Relaxed structures from a DFT study of Sb on Ir's site at the coherent twin boundary on (111) in Ir (Fm-3m)

They can include metastable forms and reference structures, such as a clean host or a free molecule. Learned potentials proposed many of the starting structures, and made any amorphous part.

A guest at one site (Ir191Sb), relaxed in r2SCAN:
192
Lattice="8.1569 -4.7094 0 0 9.4187 0 0 0 35.5277" pbc="T T T"
Ir 5.438 -3.14 2.204
Ir 1.359 -0.784 2.204
Ir 4.079 -0.784 2.204
Ir 6.799 -0.786 2.212
Ir 0.001 1.569 2.204
Ir 2.719 1.57 2.211
Ir 5.437 1.569 2.204
Ir 1.361 3.924 2.204
Ir 4.077 3.924 2.204
Ir 6.795 3.923 2.212
Ir 0 6.279 2.204
Ir 2.719 6.281 2.212
Ir 6.8 -3.92 4.43
Ir 5.433 -1.57 4.43
Ir 8.145 -1.563 4.412
Ir 1.359 0.785 4.43
Ir 4.079 0.785 4.43
Ir 6.795 0.789 4.43
Ir 2.719 3.14 4.43
Ir 5.45 3.147 4.412
Ir 1.357 5.49 4.43
Ir 4.081 5.49 4.43
Ir 0.005 7.849 4.43
Ir 2.719 7.835 4.412
Ir 6.795 -2.352 6.637
Ir 0.002 0.001 6.642
Ir 2.719 -0.021 6.62
Ir 5.436 0.001 6.642
Ir 8.153 0.001 6.637
Ir 1.341 2.365 6.62
Ir 4.097 2.365 6.62
Ir 6.8 2.357 6.637
Ir 2.719 4.708 6.642
Ir 5.441 4.711 6.637
Ir 1.36 7.061 6.637
Ir 4.078 7.061 6.637
Ir 5.438 -3.14 8.878
Ir 8.118 -3.148 8.878
Ir 4.105 -0.815 8.878
Ir 6.805 -0.789 8.878
Sb 2.719 1.57 8.878
Ir 5.477 1.562 8.878
Ir 6.79 3.92 8.878
Ir 1.347 3.963 8.878
Ir 4.091 3.963 8.878
Ir 0 6.279 8.878
Ir 2.719 6.287 8.878
Ir 1.333 8.604 8.878
Ir 6.795 -2.352 11.12
Ir 0.002 0.001 11.114
Ir 2.719 -0.021 11.137
Ir 5.436 0.001 11.114
Ir 8.153 0.001 11.12
Ir 1.341 2.365 11.137
Ir 4.097 2.365 11.137
Ir 6.8 2.357 11.12
Ir 2.719 4.708 11.114
Ir 5.441 4.711 11.12
Ir 1.36 7.061 11.12
Ir 4.078 7.061 11.12
Ir 6.8 -3.92 13.327
Ir 5.433 -1.57 13.327
Ir 8.145 -1.563 13.345
Ir 1.359 0.785 13.327
Ir 4.079 0.785 13.327
Ir 6.795 0.789 13.327
Ir 2.719 3.14 13.327
Ir 5.45 3.147 13.345
Ir 1.357 5.49 13.327
Ir 4.081 5.49 13.327
Ir 0.005 7.849 13.327
Ir 2.719 7.835 13.345
Ir 6.799 -0.786 15.545
Ir 2.719 1.57 15.546
Ir 6.795 3.923 15.545
Ir 2.719 6.281 15.545
Ir 5.438 -3.14 15.553
Ir 1.359 -0.784 15.553
Ir 4.079 -0.784 15.553
Ir 0.001 1.569 15.553
Ir 5.437 1.569 15.553
Ir 1.361 3.924 15.553
Ir 4.077 3.924 15.553
Ir 0 6.279 15.553
Ir 6.796 -2.354 17.771
Ir 2.719 0.001 17.768
Ir 5.439 -0.001 17.766
Ir 8.156 0 17.771
Ir 1.36 2.354 17.768
Ir 4.078 2.354 17.768
Ir 6.798 2.356 17.771
Ir 2.719 4.711 17.766
Ir 5.439 4.71 17.771
Ir 8.155 4.708 17.766
Ir 1.36 7.063 17.771
Ir 4.078 7.063 17.771
Ir 6.797 -3.924 19.986
Ir 2.719 -1.569 19.987
Ir 5.438 -1.57 19.986
Ir 1.361 0.786 19.988
Ir 4.077 0.786 19.988
Ir 6.797 0.785 19.986
Ir 0 3.139 19.987
Ir 2.719 3.138 19.988
Ir 5.438 3.139 19.987
Ir 1.359 5.494 19.986
Ir 4.079 5.494 19.986
Ir 0 7.849 19.986
Ir 5.438 -3.14 22.209
Ir 1.359 -0.785 22.208
Ir 4.078 -0.785 22.208
Ir 6.797 -0.785 22.207
Ir 0 1.57 22.208
Ir 2.719 1.57 22.21
Ir 5.438 1.57 22.208
Ir 1.359 3.925 22.208
Ir 4.079 3.925 22.208
Ir 6.798 3.925 22.207
Ir 0 6.279 22.209
Ir 2.719 6.278 22.207
Ir 4.078 -2.355 24.415
Ir 6.798 -2.355 24.415
Ir -0.001 0 24.415
Ir 2.719 0 24.415
Ir 5.439 0 24.415
Ir 1.36 2.355 24.415
Ir 4.078 2.355 24.415
Ir 6.797 2.355 24.415
Ir 0 4.709 24.415
Ir 2.719 4.71 24.415
Ir 5.438 4.709 24.415
Ir 1.36 7.064 24.415
Ir 6.797 -3.924 26.642
Ir 2.719 -1.57 26.642
Ir 5.438 -1.57 26.642
Ir 1.36 0.785 26.642
Ir 4.078 0.785 26.642
Ir 6.798 0.785 26.642
Ir 0 3.139 26.642
Ir 2.719 3.139 26.642
Ir 5.438 3.139 26.642
Ir 1.359 5.494 26.642
Ir 4.079 5.494 26.642
Ir 0 7.849 26.642
Ir 4.078 -2.355 28.869
Ir 6.798 -2.355 28.869
Ir -0.001 0 28.869
Ir 2.719 0 28.87
Ir 5.439 0 28.869
Ir 1.36 2.355 28.87
Ir 4.078 2.355 28.87
Ir 6.797 2.355 28.869
Ir 0 4.709 28.869
Ir 2.719 4.71 28.869
Ir 5.438 4.709 28.869
Ir 1.36 7.064 28.869
Ir 5.438 -3.14 31.076
Ir 1.359 -0.785 31.076
Ir 4.078 -0.785 31.076
Ir 6.797 -0.785 31.077
Ir 0 1.57 31.076
Ir 2.719 1.57 31.075
Ir 5.438 1.57 31.076
Ir 1.359 3.925 31.076
Ir 4.079 3.925 31.076
Ir 6.798 3.925 31.077
Ir 0 6.279 31.076
Ir 2.719 6.278 31.077
Ir 6.797 -3.924 33.298
Ir 2.719 -1.569 33.297
Ir 5.438 -1.57 33.298
Ir 1.361 0.786 33.296
Ir 4.077 0.786 33.296
Ir 6.797 0.785 33.298
Ir 0 3.139 33.297
Ir 2.719 3.138 33.296
Ir 5.438 3.139 33.297
Ir 1.359 5.494 33.298
Ir 4.079 5.494 33.298
Ir 0 7.849 33.298
Ir 6.796 -2.354 35.514
Ir 2.719 0.001 35.516
Ir 5.439 -0.001 35.518
Ir 8.156 0 35.514
Ir 1.36 2.354 35.516
Ir 4.078 2.354 35.516
Ir 6.798 2.356 35.514
Ir 2.719 4.711 35.518
Ir 5.439 4.71 35.514
Ir 8.155 4.708 35.518
Ir 1.36 7.063 35.514
Ir 4.078 7.063 35.514

A guest at one site (Ir191Sb), relaxed in r2SCAN:
192
Lattice="8.1569 -4.7094 0 0 9.4187 0 0 0 35.5277" pbc="T T T"
Ir 5.429 -3.134 2.191
Ir 1.36 -0.785 2.202
Ir 4.076 -0.781 2.208
Ir 6.796 -0.789 2.208
Ir 0 1.57 2.202
Ir 2.728 1.575 2.191
Ir 5.442 1.57 2.208
Ir 1.361 3.921 2.208
Ir 4.081 3.928 2.208
Ir 6.797 3.924 2.202
Ir 0 6.269 2.191
Ir 2.715 6.28 2.208
Ir 6.777 -3.913 4.398
Ir 2.717 -1.568 4.435
Ir 5.433 -1.567 4.43
Ir 1.379 0.796 4.398
Ir 4.083 0.788 4.43
Ir 6.797 0.78 4.43
Ir 0 3.137 4.435
Ir 2.724 3.142 4.43
Ir 5.44 3.141 4.435
Ir 1.359 5.489 4.43
Ir 4.074 5.497 4.43
Ir 0 7.826 4.398
Ir 4.08 -2.355 6.648
Ir 6.782 -2.329 6.647
Ir 2.749 0.001 6.647
Ir 5.438 0 6.646
Ir 6.783 2.329 6.647
Ir 1.375 2.38 6.647
Ir 4.077 2.354 6.648
Ir 0 4.711 6.648
Ir 2.719 4.709 6.646
Ir 5.408 4.71 6.647
Ir 1.374 7.038 6.647
Sb 0 0 6.673
Ir 5.443 -3.142 8.887
Ir 1.391 -0.803 8.918
Ir 4.082 -0.784 8.886
Ir 6.795 -0.783 8.886
Ir 0 1.606 8.918
Ir 2.714 1.567 8.887
Ir 5.437 1.566 8.886
Ir 1.362 3.927 8.886
Ir 4.075 3.925 8.886
Ir 6.766 3.906 8.918
Ir 0 6.284 8.887
Ir 2.72 6.276 8.886
Ir 4.078 -2.354 11.122
Ir 6.791 -2.354 11.125
Ir 0 0 11.111
Ir 2.723 0.005 11.125
Ir 5.438 0 11.119
Ir 6.8 2.349 11.125
Ir 1.366 2.355 11.125
Ir 4.079 2.355 11.122
Ir 0 4.709 11.122
Ir 2.719 4.709 11.119
Ir 5.434 4.715 11.125
Ir 1.357 7.058 11.125
Ir 6.798 -3.925 13.326
Ir 2.72 -1.57 13.329
Ir 5.438 -1.569 13.328
Ir 1.359 0.785 13.326
Ir 4.079 0.785 13.328
Ir 6.797 0.785 13.328
Ir 0 3.141 13.329
Ir 2.719 3.14 13.328
Ir 5.437 3.139 13.329
Ir 1.36 5.494 13.328
Ir 4.078 5.494 13.328
Ir 0 7.85 13.326
Ir 5.437 -3.139 15.55
Ir 1.359 -0.785 15.548
Ir 4.079 -0.785 15.55
Ir 6.797 -0.785 15.55
Ir 0 1.57 15.548
Ir 2.72 1.57 15.55
Ir 5.438 1.569 15.55
Ir 1.36 3.925 15.55
Ir 4.078 3.925 15.55
Ir 6.797 3.925 15.548
Ir 0 6.278 15.55
Ir 2.719 6.279 15.55
Ir 4.079 -2.355 17.767
Ir 6.797 -2.355 17.768
Ir 0 0 17.767
Ir 2.718 0 17.768
Ir 5.438 0 17.766
Ir 1.359 2.354 17.768
Ir 4.078 2.354 17.767
Ir 6.798 2.355 17.768
Ir 0 4.71 17.767
Ir 2.719 4.709 17.766
Ir 5.439 4.71 17.768
Ir 1.359 7.065 17.768
Ir 6.797 -3.924 19.985
Ir 2.719 -1.57 19.985
Ir 5.438 -1.569 19.985
Ir 1.36 0.785 19.985
Ir 4.079 0.785 19.985
Ir 6.797 0.785 19.985
Ir 0 3.14 19.985
Ir 2.719 3.14 19.985
Ir 5.438 3.139 19.985
Ir 1.36 5.494 19.985
Ir 4.078 5.494 19.985
Ir 0 7.849 19.985
Ir 5.438 -3.14 22.206
Ir 1.359 -0.785 22.207
Ir 4.079 -0.785 22.206
Ir 6.797 -0.785 22.206
Ir 0 1.569 22.207
Ir 2.719 1.57 22.206
Ir 5.438 1.57 22.206
Ir 1.359 3.925 22.206
Ir 4.078 3.924 22.206
Ir 6.798 3.925 22.207
Ir 0 6.279 22.206
Ir 2.719 6.279 22.206
Ir 4.079 -2.355 24.413
Ir 6.797 -2.354 24.413
Ir 0 0 24.413
Ir 2.719 0 24.413
Ir 5.438 0 24.413
Ir 1.36 2.355 24.413
Ir 4.078 2.355 24.413
Ir 6.797 2.354 24.413
Ir 0 4.709 24.413
Ir 2.719 4.709 24.413
Ir 5.438 4.709 24.413
Ir 1.36 7.064 24.413
Ir 6.798 -3.925 26.64
Ir 2.719 -1.57 26.64
Ir 5.438 -1.57 26.64
Ir 1.359 0.785 26.64
Ir 4.078 0.785 26.64
Ir 6.798 0.785 26.64
Ir 0 3.14 26.64
Ir 2.719 3.139 26.64
Ir 5.438 3.139 26.64
Ir 1.359 5.494 26.64
Ir 4.079 5.494 26.64
Ir 0 7.85 26.64
Ir 4.078 -2.354 28.868
Ir 6.797 -2.354 28.867
Ir 0 0 28.867
Ir 2.719 0 28.867
Ir 5.438 0 28.867
Ir 1.36 2.355 28.867
Ir 4.079 2.355 28.868
Ir 6.797 2.354 28.867
Ir 0 4.708 28.868
Ir 2.719 4.709 28.867
Ir 5.437 4.709 28.867
Ir 1.36 7.064 28.867
Ir 5.438 -3.14 31.074
Ir 1.358 -0.784 31.072
Ir 4.078 -0.785 31.075
Ir 6.797 -0.785 31.075
Ir 0 1.568 31.072
Ir 2.719 1.57 31.074
Ir 5.438 1.57 31.075
Ir 1.359 3.924 31.075
Ir 4.079 3.925 31.075
Ir 6.799 3.925 31.072
Ir 0 6.279 31.074
Ir 2.719 6.279 31.075
Ir 6.798 -3.925 33.295
Ir 2.72 -1.57 33.298
Ir 5.437 -1.57 33.294
Ir 1.359 0.785 33.295
Ir 4.079 0.786 33.294
Ir 6.798 0.784 33.294
Ir 0 3.141 33.298
Ir 2.72 3.14 33.294
Ir 5.437 3.139 33.298
Ir 1.359 5.493 33.294
Ir 4.078 5.495 33.294
Ir 0 7.849 33.295
Ir 4.08 -2.356 35.521
Ir 6.798 -2.354 35.51
Ir 0 0 35.515
Ir 2.719 -0.001 35.51
Ir 5.438 0 35.513
Ir 1.359 2.355 35.51
Ir 4.076 2.354 35.521
Ir 6.796 2.355 35.51
Ir 0 4.712 35.521
Ir 2.719 4.709 35.513
Ir 5.438 4.708 35.51
Ir 1.36 7.064 35.51

A guest at one site (Ir191Sb), relaxed in r2SCAN:
192
Lattice="8.1569 -4.7094 0 0 9.4187 0 0 0 35.5277" pbc="T T T"
Ir 5.434 -3.137 2.209
Ir 8.137 -3.128 2.175
Ir 4.077 -0.784 2.212
Ir 6.793 -0.783 2.209
Ir 2.739 1.581 2.175
Ir 5.442 1.572 2.209
Ir 1.359 3.923 2.212
Ir 4.083 3.926 2.209
Ir 6.799 3.925 2.212
Ir 0 6.274 2.209
Ir 2.719 6.274 2.209
Ir 1.359 8.611 2.175
Ir 5.437 -1.57 4.441
Ir 8.141 -1.544 4.44
Sb 1.359 0.785 4.431
Ir 4.109 0.785 4.44
Ir 6.797 0.785 4.441
Ir 5.438 3.14 4.441
Ir 8.142 3.113 4.44
Ir 2.734 3.166 4.44
Ir 1.359 5.494 4.441
Ir 4.078 5.494 4.441
Ir 6.767 5.495 4.44
Ir 2.734 7.822 4.44
Ir 4.083 -2.357 6.656
Ir 6.799 -2.356 6.653
Ir 2.734 -0.009 6.689
Ir 5.442 -0.003 6.656
Ir 1.359 2.372 6.689
Ir 4.077 2.354 6.653
Ir 6.793 2.352 6.656
Ir 0 4.715 6.656
Ir 2.719 4.715 6.656
Ir 5.434 4.707 6.656
Ir 8.142 4.701 6.689
Ir 1.359 7.066 6.653
Ir 8.155 -3.138 8.894
Ir 4.084 -0.788 8.905
Ir 6.802 -0.785 8.885
Ir 2.721 1.571 8.894
Ir 5.436 1.565 8.885
Ir 8.154 1.574 8.885
Ir 1.359 3.931 8.905
Ir 4.073 3.925 8.885
Ir 6.792 3.921 8.905
Ir 2.722 6.283 8.885
Ir 5.44 6.275 8.885
Ir 1.359 8.631 8.894
Ir 4.081 -2.355 11.118
Ir 6.798 -2.355 11.118
Ir -0.001 0 11.12
Ir 2.72 0 11.12
Ir 5.439 -0.002 11.118
Ir 1.359 2.355 11.12
Ir 4.078 2.355 11.118
Ir 6.795 2.355 11.118
Ir 0.001 4.712 11.118
Ir 2.718 4.712 11.118
Ir 5.436 4.707 11.118
Ir 1.359 7.064 11.118
Ir 6.797 -3.924 13.326
Ir 2.719 -1.57 13.326
Ir 5.438 -1.57 13.326
Ir 1.359 0.785 13.325
Ir 4.079 0.785 13.326
Ir 6.797 0.785 13.321
Ir 0 3.14 13.326
Ir 2.719 3.14 13.326
Ir 5.438 3.14 13.326
Ir 1.359 5.494 13.326
Ir 4.078 5.494 13.321
Ir 0 7.848 13.326
Ir 5.439 -3.139 15.547
Ir 1.359 -0.785 15.546
Ir 4.079 -0.785 15.547
Ir 6.797 -0.786 15.547
Ir 0 1.57 15.546
Ir 2.719 1.57 15.546
Ir 5.437 1.57 15.547
Ir 1.359 3.925 15.547
Ir 4.078 3.924 15.547
Ir 6.797 3.924 15.547
Ir 0.001 6.28 15.547
Ir 2.718 6.28 15.547
Ir 4.079 -2.355 17.764
Ir 6.797 -2.355 17.765
Ir 0 0 17.764
Ir 2.719 0 17.764
Ir 5.438 0 17.764
Ir 1.359 2.355 17.764
Ir 4.078 2.355 17.765
Ir 6.797 2.354 17.764
Ir 0 4.71 17.764
Ir 2.719 4.71 17.764
Ir 5.438 4.709 17.764
Ir 1.359 7.064 17.765
Ir 6.797 -3.924 19.983
Ir 2.719 -1.57 19.983
Ir 5.438 -1.57 19.983
Ir 1.359 0.785 19.984
Ir 4.078 0.785 19.983
Ir 6.797 0.785 19.982
Ir 0 3.139 19.983
Ir 2.719 3.139 19.983
Ir 5.438 3.14 19.983
Ir 1.359 5.494 19.983
Ir 4.078 5.494 19.982
Ir 0 7.849 19.983
Ir 5.438 -3.14 22.204
Ir 1.359 -0.785 22.204
Ir 4.079 -0.785 22.204
Ir 6.797 -0.785 22.204
Ir 0 1.57 22.204
Ir 2.719 1.57 22.204
Ir 5.438 1.57 22.204
Ir 1.359 3.925 22.204
Ir 4.078 3.924 22.204
Ir 6.797 3.924 22.204
Ir 0 6.279 22.204
Ir 2.719 6.279 22.204
Ir 4.079 -2.355 24.411
Ir 6.797 -2.354 24.411
Ir 0 0 24.411
Ir 2.719 0 24.411
Ir 5.438 0 24.411
Ir 1.359 2.354 24.411
Ir 4.079 2.355 24.411
Ir 6.797 2.355 24.411
Ir 0 4.709 24.411
Ir 2.719 4.709 24.411
Ir 5.438 4.709 24.411
Ir 1.359 7.064 24.411
Ir 6.797 -3.924 26.638
Ir 2.719 -1.57 26.638
Ir 5.437 -1.57 26.64
Ir 1.359 0.785 26.638
Ir 4.079 0.785 26.638
Ir 6.797 0.785 26.637
Ir 0 3.14 26.638
Ir 2.719 3.14 26.638
Ir 5.438 3.14 26.64
Ir 1.359 5.494 26.64
Ir 4.078 5.494 26.637
Ir 0 7.848 26.638
Ir 4.078 -2.354 28.866
Ir 6.798 -2.355 28.865
Ir 0.001 0.001 28.864
Ir 2.718 0.001 28.864
Ir 5.438 0 28.866
Ir 1.359 2.354 28.864
Ir 4.078 2.355 28.865
Ir 6.797 2.355 28.866
Ir 0 4.709 28.866
Ir 2.719 4.709 28.866
Ir 5.438 4.709 28.866
Ir 1.359 7.064 28.865
Ir 5.437 -3.138 31.072
Ir 1.359 -0.785 31.072
Ir 4.079 -0.785 31.075
Ir 6.796 -0.785 31.072
Ir 0 1.57 31.072
Ir 2.719 1.57 31.072
Ir 5.439 1.571 31.072
Ir 1.359 3.926 31.075
Ir 4.08 3.925 31.072
Ir 6.796 3.924 31.075
Ir 0.001 6.278 31.072
Ir 2.718 6.278 31.072
Ir 6.797 -3.925 33.29
Ir 2.72 -1.57 33.29
Ir 5.44 -1.571 33.3
Ir 1.359 0.785 33.296
Ir 4.079 0.784 33.29
Ir 6.797 0.785 33.294
Ir 0.001 3.14 33.29
Ir 2.718 3.14 33.29
Ir 5.436 3.139 33.3
Ir 1.359 5.496 33.3
Ir 4.078 5.494 33.294
Ir -0.001 7.849 33.29
Ir 6.788 -2.349 35.498
Ir 2.72 -0.001 35.509
Ir 5.436 0.004 35.517
Ir 8.155 -0.004 35.517
Ir 1.359 2.356 35.509
Ir 4.088 2.36 35.498
Ir 6.802 2.355 35.517
Ir 2.721 4.706 35.517
Ir 5.44 4.713 35.517
Ir 8.156 4.709 35.509
Ir 1.359 7.053 35.498
Ir 4.074 7.064 35.517

A guest at one site (Ir191Sb), relaxed in r2SCAN:
192
Lattice="8.1569 -4.7094 0 0 9.4187 0 0 0 35.5277" pbc="T T T"
Ir 5.438 -3.14 2.216
Ir 8.126 -3.14 2.217
Ir 4.095 -0.812 2.217
Ir 6.798 -0.785 2.217
Sb 2.719 1.57 2.215
Ir 5.469 1.569 2.217
Ir 6.797 3.924 2.217
Ir 1.344 3.952 2.217
Ir 4.094 3.952 2.217
Ir 0 6.279 2.216
Ir 2.719 6.279 2.217
Ir 1.343 8.607 2.217
Ir 2.719 -1.568 4.445
Ir 5.442 -1.571 4.449
Ir 6.801 0.782 4.449
Ir 0.002 3.139 4.445
Ir 5.436 3.139 4.445
Ir 8.153 3.138 4.449
Ir 1.36 5.499 4.449
Ir 4.078 5.499 4.449
Ir 6.794 5.492 4.449
Ir 1.34 0.773 4.482
Ir 4.098 0.773 4.482
Ir 2.719 3.163 4.482
Ir 4.08 -2.351 6.656
Ir 6.8 -2.358 6.656
Ir 2.719 -0.001 6.665
Ir 5.449 -0.006 6.675
Ir 1.358 2.355 6.665
Ir 4.079 2.355 6.665
Ir 6.795 2.351 6.656
Ir 0.004 4.709 6.656
Ir 2.719 4.722 6.675
Ir 5.434 4.709 6.656
Ir 8.146 4.703 6.675
Ir 1.357 7.068 6.656
Ir 5.438 -3.14 8.888
Ir 1.359 -0.785 8.893
Ir 4.079 -0.785 8.893
Ir 6.794 -0.783 8.882
Ir -0.001 1.57 8.893
Ir 2.719 1.57 8.886
Ir 5.438 1.57 8.893
Ir 1.359 3.925 8.893
Ir 4.079 3.925 8.893
Ir 6.801 3.926 8.882
Ir 0 6.279 8.888
Ir 2.719 6.275 8.882
Ir 6.797 -2.353 11.115
Ir 0 0 11.118
Ir 2.719 -0.001 11.116
Ir 5.438 0 11.118
Ir 8.155 0 11.115
Ir 1.359 2.355 11.116
Ir 4.079 2.355 11.116
Ir 6.798 2.356 11.115
Ir 2.719 4.71 11.118
Ir 5.44 4.709 11.115
Ir 1.361 7.063 11.115
Ir 4.077 7.063 11.115
Ir 6.797 -3.925 13.324
Ir 2.719 -1.57 13.323
Ir 5.438 -1.57 13.324
Ir 1.359 0.785 13.323
Ir 4.079 0.785 13.323
Ir 6.798 0.784 13.324
Ir 0 3.14 13.323
Ir 2.719 3.14 13.323
Ir 5.438 3.14 13.323
Ir 1.36 5.495 13.324
Ir 4.078 5.495 13.324
Ir -0.001 7.849 13.324
Ir 5.438 -3.14 15.545
Ir 1.36 -0.785 15.545
Ir 4.078 -0.785 15.545
Ir 6.797 -0.785 15.543
Ir 0 1.57 15.545
Ir 2.719 1.57 15.544
Ir 5.438 1.57 15.545
Ir 1.359 3.924 15.545
Ir 4.079 3.924 15.545
Ir 6.798 3.925 15.543
Ir 0 6.279 15.545
Ir 2.719 6.279 15.543
Ir 4.078 -2.355 17.762
Ir 6.798 -2.354 17.762
Ir 0 0 17.763
Ir 2.719 0 17.763
Ir 5.438 0 17.763
Ir 1.36 2.355 17.763
Ir 4.078 2.355 17.763
Ir 6.797 2.355 17.762
Ir 0 4.709 17.762
Ir 2.719 4.709 17.763
Ir 5.438 4.709 17.762
Ir 1.36 7.064 17.762
Ir 6.797 -3.925 19.981
Ir 2.719 -1.57 19.981
Ir 5.438 -1.57 19.981
Ir 1.359 0.785 19.98
Ir 4.079 0.785 19.98
Ir 6.797 0.784 19.981
Ir 0 3.14 19.981
Ir 2.719 3.14 19.98
Ir 5.438 3.14 19.981
Ir 1.36 5.495 19.981
Ir 4.078 5.495 19.981
Ir 0 7.849 19.981
Ir 5.438 -3.14 22.202
Ir 1.36 -0.785 22.202
Ir 4.078 -0.785 22.202
Ir 6.797 -0.785 22.202
Ir 0 1.57 22.202
Ir 2.719 1.57 22.201
Ir 5.438 1.57 22.202
Ir 1.359 3.924 22.202
Ir 4.079 3.924 22.202
Ir 6.797 3.924 22.202
Ir 0 6.279 22.202
Ir 2.719 6.279 22.202
Ir 4.078 -2.355 24.409
Ir 6.797 -2.355 24.409
Ir 0 0 24.409
Ir 2.719 0 24.408
Ir 5.438 0 24.409
Ir 1.359 2.355 24.408
Ir 4.078 2.355 24.408
Ir 6.797 2.355 24.409
Ir 0 4.709 24.409
Ir 2.719 4.71 24.409
Ir 5.438 4.709 24.409
Ir 1.359 7.064 24.409
Ir 6.798 -3.924 26.637
Ir 2.719 -1.569 26.636
Ir 5.438 -1.57 26.637
Ir 1.36 0.785 26.634
Ir 4.078 0.785 26.634
Ir 6.797 0.785 26.637
Ir 0.001 3.139 26.636
Ir 2.719 3.139 26.634
Ir 5.437 3.139 26.636
Ir 1.36 5.494 26.637
Ir 4.078 5.494 26.637
Ir 0 7.849 26.637
Ir 6.797 -2.354 28.862
Ir 2.719 0.001 28.863
Ir 5.44 -0.001 28.866
Ir 8.156 0 28.862
Ir 1.36 2.354 28.863
Ir 4.078 2.354 28.863
Ir 6.798 2.356 28.862
Ir 2.719 4.711 28.866
Ir 5.439 4.71 28.862
Ir 8.155 4.708 28.866
Ir 1.36 7.063 28.862
Ir 4.078 7.063 28.862
Ir 5.438 -3.14 31.07
Ir 1.359 -0.785 31.066
Ir 4.079 -0.785 31.066
Ir 6.799 -0.786 31.077
Ir 0 1.569 31.066
Ir 2.719 1.57 31.071
Ir 5.438 1.569 31.066
Ir 1.36 3.925 31.066
Ir 4.078 3.925 31.066
Ir 6.795 3.923 31.077
Ir 0 6.279 31.07
Ir 2.719 6.282 31.077
Ir 6.8 -3.921 33.296
Ir 5.433 -1.57 33.296
Ir 8.147 -1.564 33.278
Ir 1.359 0.784 33.289
Ir 4.079 0.784 33.289
Ir 6.795 0.789 33.296
Ir 2.719 3.141 33.289
Ir 5.447 3.145 33.278
Ir 1.357 5.49 33.296
Ir 4.081 5.49 33.296
Ir 0.005 7.849 33.296
Ir 2.719 7.838 33.278
Ir 6.793 -2.352 35.516
Ir 0.002 0.001 35.519
Ir 2.719 -0.023 35.482
Ir 5.436 0.001 35.519
Ir 8.152 0.002 35.516
Ir 1.34 2.366 35.482
Ir 4.098 2.366 35.482
Ir 6.801 2.357 35.516
Ir 2.719 4.707 35.519
Ir 5.442 4.711 35.516
Ir 1.36 7.059 35.516
Ir 4.078 7.059 35.516
